Relaxed point defects in TiSi (Cmcm)

Each is one defect in a periodic cell, named by the atoms that it adds and removes. Nearby atoms may have rearranged, and its site needn't be the most stable one. Unless it was free, the lattice is the bulk crystal's, which may come from another functional.

One interstitial O atom (OSi24Ti24), relaxed in r2SCAN with the lattice free:
49
Lattice="0 -9.4309 0 5.2721 4.7155 7.1973 -5.2721 -4.7154 7.1973" pbc="T T T"
Ti 0.016 -8.066 0.905
Si 0.017 -5.529 0.915
Si -1.756 -8.597 2.728
Ti -1.756 -6.061 2.694
Ti 1.769 -6.078 2.706
Si -0.003 -3.938 2.687
Ti -0.008 -1.363 2.68
Si 1.764 0.778 2.698
Si -1.756 -10.202 4.488
Ti 0.01 -8.069 4.499
Si 0.006 -5.501 4.492
Ti -1.756 -3.357 4.488
Ti 1.745 -3.351 4.48
Si 1.744 -0.814 4.471
Ti -3.496 -10.816 6.291
Si -1.756 -8.648 6.291
Ti -1.756 -6.074 6.291
Ti 1.765 -6.102 6.291
Si -3.51 -3.941 6.291
Si -0.001 -3.941 6.291
Si 3.517 -3.899 6.291
Ti -0.015 -1.385 6.291
Ti 3.517 -1.342 6.291
Si 1.659 0.637 6.291
O 3.517 2.319 6.291
Si -1.756 -10.202 8.095
Ti -3.521 -8.069 8.084
Ti 0.01 -8.069 8.084
Si -3.517 -5.501 8.091
Si 0.006 -5.501 8.091
Ti -1.756 -3.357 8.094
Ti 1.745 -3.351 8.103
Si 1.744 -0.814 8.112
Ti 3.517 1.371 8.079
Si 3.517 -5.361 8.158
Si -1.756 -8.597 9.855
Ti -1.756 -6.061 9.889
Ti 1.769 -6.078 9.877
Si -0.003 -3.938 9.896
Ti -0.008 -1.363 9.903
Si 1.764 0.778 9.885
Si -1.756 -10.076 11.622
Ti 0.016 -8.066 11.678
Si 0.017 -5.529 11.668
Ti 1.751 -3.353 11.697
Ti -1.756 -3.345 11.701
Si 1.755 -0.785 11.689
Si 0.102 -4.078 13.489
Ti -0.004 -1.386 13.489
